Relaxed surfaces of WRu3Si2 (P4/mmm)

Miller indices refer to the conventional cell with roughly a = 2.9 Å, c = 9.6 Å. A slab's termination, or an adsorbate's site, needn't be the most stable one. Unless it was free, the lattice is the bulk crystal's, which may come from another functional.

A (110) slab (15 Ru, 10 Si and 5 W atoms), relaxed in RPBE:
30
Lattice="4.1004 0 0 0 9.6594 0 0 0 22.9409" pbc="T T F"
Si 0 3.272 7.235
Si 0 6.387 7.235
Ru 2.05 1.779 7.438
Ru 2.05 4.83 7.351
Ru 2.05 7.88 7.438
W 0 0 7.686
Si 2.05 3.349 9.333
Si 2.05 6.311 9.333
Ru 0 1.908 9.433
Ru 0 4.83 9.402
Ru 0 7.751 9.433
W 2.05 0 9.516
W 0 0 11.47
Ru 2.05 1.942 11.47
Si 0 3.363 11.47
Ru 2.05 4.83 11.47
Si 0 6.297 11.47
Ru 2.05 7.717 11.47
W 2.05 0 13.425
Ru 0 1.908 13.508
Ru 0 4.83 13.539
Ru 0 7.751 13.508
Si 2.05 3.349 13.608
Si 2.05 6.311 13.608
W 0 0 15.255
Ru 2.05 1.779 15.503
Ru 2.05 7.88 15.503
Ru 2.05 4.83 15.59
Si 0 3.272 15.706
Si 0 6.387 15.706

A (110) slab with CO added as an adsorbate (1 C, 1 O, 30 Ru, 20 Si and 10 W atoms), relaxed in RPBE with the first 36 atoms held:
62
Lattice="8.2009 0 0 0 9.6594 0 0 0 22.9409" pbc="T T F"
Si 0 3.272 5.985
Si 4.1 3.272 5.985
Si 0 6.387 5.985
Si 4.1 6.387 5.985
Ru 2.05 4.83 6.101
Ru 6.151 4.83 6.101
Ru 2.05 1.779 6.188
Ru 6.151 1.779 6.188
Ru 2.05 7.88 6.188
Ru 6.151 7.88 6.188
W 0 0 6.436
W 4.1 0 6.436
Si 2.05 3.349 8.083
Si 6.151 3.349 8.083
Si 2.05 6.311 8.083
Si 6.151 6.311 8.083
Ru 0 1.908 8.183
Ru 4.1 1.908 8.183
Ru 0 4.83 8.152
Ru 4.1 4.83 8.152
Ru 0 7.751 8.183
Ru 4.1 7.751 8.183
W 2.05 0 8.266
W 6.151 0 8.266
W 0 0 10.22
W 4.1 0 10.22
Ru 2.05 1.942 10.22
Ru 6.151 1.942 10.22
Si 0 3.363 10.22
Si 4.1 3.363 10.22
Ru 2.05 4.83 10.22
Ru 6.151 4.83 10.22
Si 0 6.297 10.22
Si 4.1 6.297 10.22
Ru 2.05 7.717 10.22
Ru 6.151 7.717 10.22
W 6.151 0.004 12.189
W 2.05 9.648 12.171
Ru 0.031 1.922 12.271
Ru 4.069 1.922 12.271
Si 2.05 3.364 12.349
Si 6.151 3.354 12.348
Ru 4.103 4.845 12.286
Ru 8.198 4.845 12.286
Si 2.05 6.311 12.345
Ru 4.114 7.759 12.252
Ru 8.187 7.758 12.252
Si 6.15 6.313 12.356
W 4.11 9.631 14.007
W 8.191 9.629 14.007
Ru 6.151 1.83 14.223
Ru 2.05 7.824 14.225
Ru 2.05 4.807 14.332
Ru 6.15 4.842 14.345
Ru 6.151 7.888 14.256
Ru 2.051 1.756 14.412
Si 4.106 3.255 14.444
Si 8.196 3.256 14.442
Si 4.111 6.375 14.452
Si 8.19 6.376 14.452
C 2.039 1.409 16.284
O 2.031 1.228 17.434

A (110) slab with CO added as an adsorbate (1 C, 1 O, 30 Ru, 20 Si and 10 W atoms), relaxed in RPBE with the first 36 atoms held:
62
Lattice="8.2009 0 0 0 9.6594 0 0 0 22.9409" pbc="T T F"
Si 0 3.272 5.985
Si 4.1 3.272 5.985
Si 0 6.387 5.985
Si 4.1 6.387 5.985
Ru 2.05 4.83 6.101
Ru 6.151 4.83 6.101
Ru 2.05 1.779 6.188
Ru 6.151 1.779 6.188
Ru 2.05 7.88 6.188
Ru 6.151 7.88 6.188
W 0 0 6.436
W 4.1 0 6.436
Si 2.05 3.349 8.083
Si 6.151 3.349 8.083
Si 2.05 6.311 8.083
Si 6.151 6.311 8.083
Ru 0 1.908 8.183
Ru 4.1 1.908 8.183
Ru 0 4.83 8.152
Ru 4.1 4.83 8.152
Ru 0 7.751 8.183
Ru 4.1 7.751 8.183
W 2.05 0 8.266
W 6.151 0 8.266
W 0 0 10.22
W 4.1 0 10.22
Ru 2.05 1.942 10.22
Ru 6.151 1.942 10.22
Si 0 3.363 10.22
Si 4.1 3.363 10.22
Ru 2.05 4.83 10.22
Ru 6.151 4.83 10.22
Si 0 6.297 10.22
Si 4.1 6.297 10.22
Ru 2.05 7.717 10.22
Ru 6.151 7.717 10.22
W 2.05 0 12.21
W 6.151 0 12.21
Ru 0.011 1.902 12.267
Ru 4.09 1.902 12.267
Si 2.05 3.372 12.309
Ru 4.119 4.83 12.27
Ru 8.182 4.83 12.27
Si 2.05 6.287 12.309
Ru 0.011 7.757 12.267
Ru 4.09 7.757 12.267
Si 6.151 3.332 12.354
Si 6.151 6.327 12.354
W 0.026 0 14.047
W 4.074 0 14.047
Ru 6.151 1.789 14.257
Ru 2.05 1.893 14.269
Ru 2.05 4.83 14.302
Ru 6.151 4.83 14.334
Ru 2.05 7.766 14.269
Ru 6.151 7.87 14.257
Si 4.115 3.292 14.455
Si 8.187 3.292 14.455
Si 4.115 6.368 14.455
Si 8.187 6.368 14.455
C 2.05 0 15.27
O 2.05 0 16.508

A (110) slab with CO added as an adsorbate (1 C, 1 O, 30 Ru, 20 Si and 10 W atoms), relaxed in RPBE with the first 36 atoms held:
62
Lattice="8.2009 0 0 0 9.6594 0 0 0 22.9409" pbc="T T F"
Si 0 3.272 5.985
Si 4.1 3.272 5.985
Si 0 6.387 5.985
Si 4.1 6.387 5.985
Ru 2.05 4.83 6.101
Ru 6.151 4.83 6.101
Ru 2.05 1.779 6.188
Ru 6.151 1.779 6.188
Ru 2.05 7.88 6.188
Ru 6.151 7.88 6.188
W 0 0 6.436
W 4.1 0 6.436
Si 2.05 3.349 8.083
Si 6.151 3.349 8.083
Si 2.05 6.311 8.083
Si 6.151 6.311 8.083
Ru 0 1.908 8.183
Ru 4.1 1.908 8.183
Ru 0 4.83 8.152
Ru 4.1 4.83 8.152
Ru 0 7.751 8.183
Ru 4.1 7.751 8.183
W 2.05 0 8.266
W 6.151 0 8.266
W 0 0 10.22
W 4.1 0 10.22
Ru 2.05 1.942 10.22
Ru 6.151 1.942 10.22
Si 0 3.363 10.22
Si 4.1 3.363 10.22
Ru 2.05 4.83 10.22
Ru 6.151 4.83 10.22
Si 0 6.297 10.22
Si 4.1 6.297 10.22
Ru 2.05 7.717 10.22
Ru 6.151 7.717 10.22
W 2.053 0 12.224
W 6.145 0 12.163
Ru 0.008 1.886 12.264
Ru 4.092 1.894 12.271
Si 6.155 3.324 12.349
Si 2.047 3.38 12.299
Ru 4.127 4.83 12.272
Ru 8.188 4.83 12.26
Si 2.047 6.279 12.299
Si 6.155 6.335 12.349
Ru 0.008 7.773 12.264
Ru 4.092 7.765 12.271
W 0.028 0 14.09
W 4.074 0 14.087
Ru 2.036 1.931 14.239
Ru 2.036 7.728 14.239
Ru 6.156 1.802 14.253
Ru 2.06 4.83 14.307
Ru 6.185 4.83 14.327
Ru 6.156 7.857 14.253
Si 4.117 3.323 14.441
Si 4.117 6.336 14.441
Si 8.184 3.289 14.455
Si 8.184 6.371 14.455
C 2.011 0 15.061
O 2.93 0 16.006

A (110) slab (30 Ru, 20 Si and 10 W atoms), relaxed in RPBE with the first 36 atoms held:
60
Lattice="8.2009 0 0 0 9.6594 0 0 0 22.9409" pbc="T T F"
Si 0 3.272 5.985
Si 4.1 3.272 5.985
Si 0 6.387 5.985
Si 4.1 6.387 5.985
Ru 2.05 4.83 6.101
Ru 6.151 4.83 6.101
Ru 2.05 1.779 6.188
Ru 6.151 1.779 6.188
Ru 2.05 7.88 6.188
Ru 6.151 7.88 6.188
W 0 0 6.436
W 4.1 0 6.436
Si 2.05 3.349 8.083
Si 6.151 3.349 8.083
Si 2.05 6.311 8.083
Si 6.151 6.311 8.083
Ru 0 1.908 8.183
Ru 4.1 1.908 8.183
Ru 0 4.83 8.152
Ru 4.1 4.83 8.152
Ru 0 7.751 8.183
Ru 4.1 7.751 8.183
W 2.05 0 8.266
W 6.151 0 8.266
W 0 0 10.22
W 4.1 0 10.22
Ru 2.05 1.942 10.22
Ru 6.151 1.942 10.22
Si 0 3.363 10.22
Si 4.1 3.363 10.22
Ru 2.05 4.83 10.22
Ru 6.151 4.83 10.22
Si 0 6.297 10.22
Si 4.1 6.297 10.22
Ru 2.05 7.717 10.22
Ru 6.151 7.717 10.22
W 2.05 0.002 12.172
W 6.151 0.001 12.172
Ru 0 1.909 12.259
Ru 4.1 1.909 12.259
Ru 0 4.831 12.288
Ru 4.1 4.831 12.288
Ru 0 7.752 12.258
Ru 4.1 7.752 12.258
Si 2.05 3.347 12.361
Si 6.151 3.348 12.36
Si 2.05 6.314 12.361
Si 6.151 6.313 12.361
W -0.001 0 14.002
W 4.101 0 14.002
Ru 2.05 1.779 14.255
Ru 6.151 1.78 14.255
Ru 2.05 4.833 14.339
Ru 6.151 4.829 14.34
Ru 2.05 7.883 14.256
Ru 6.151 7.881 14.254
Si 0.001 3.272 14.453
Si 4.1 3.272 14.454
Si 0 6.39 14.455
Si 4.1 6.39 14.455
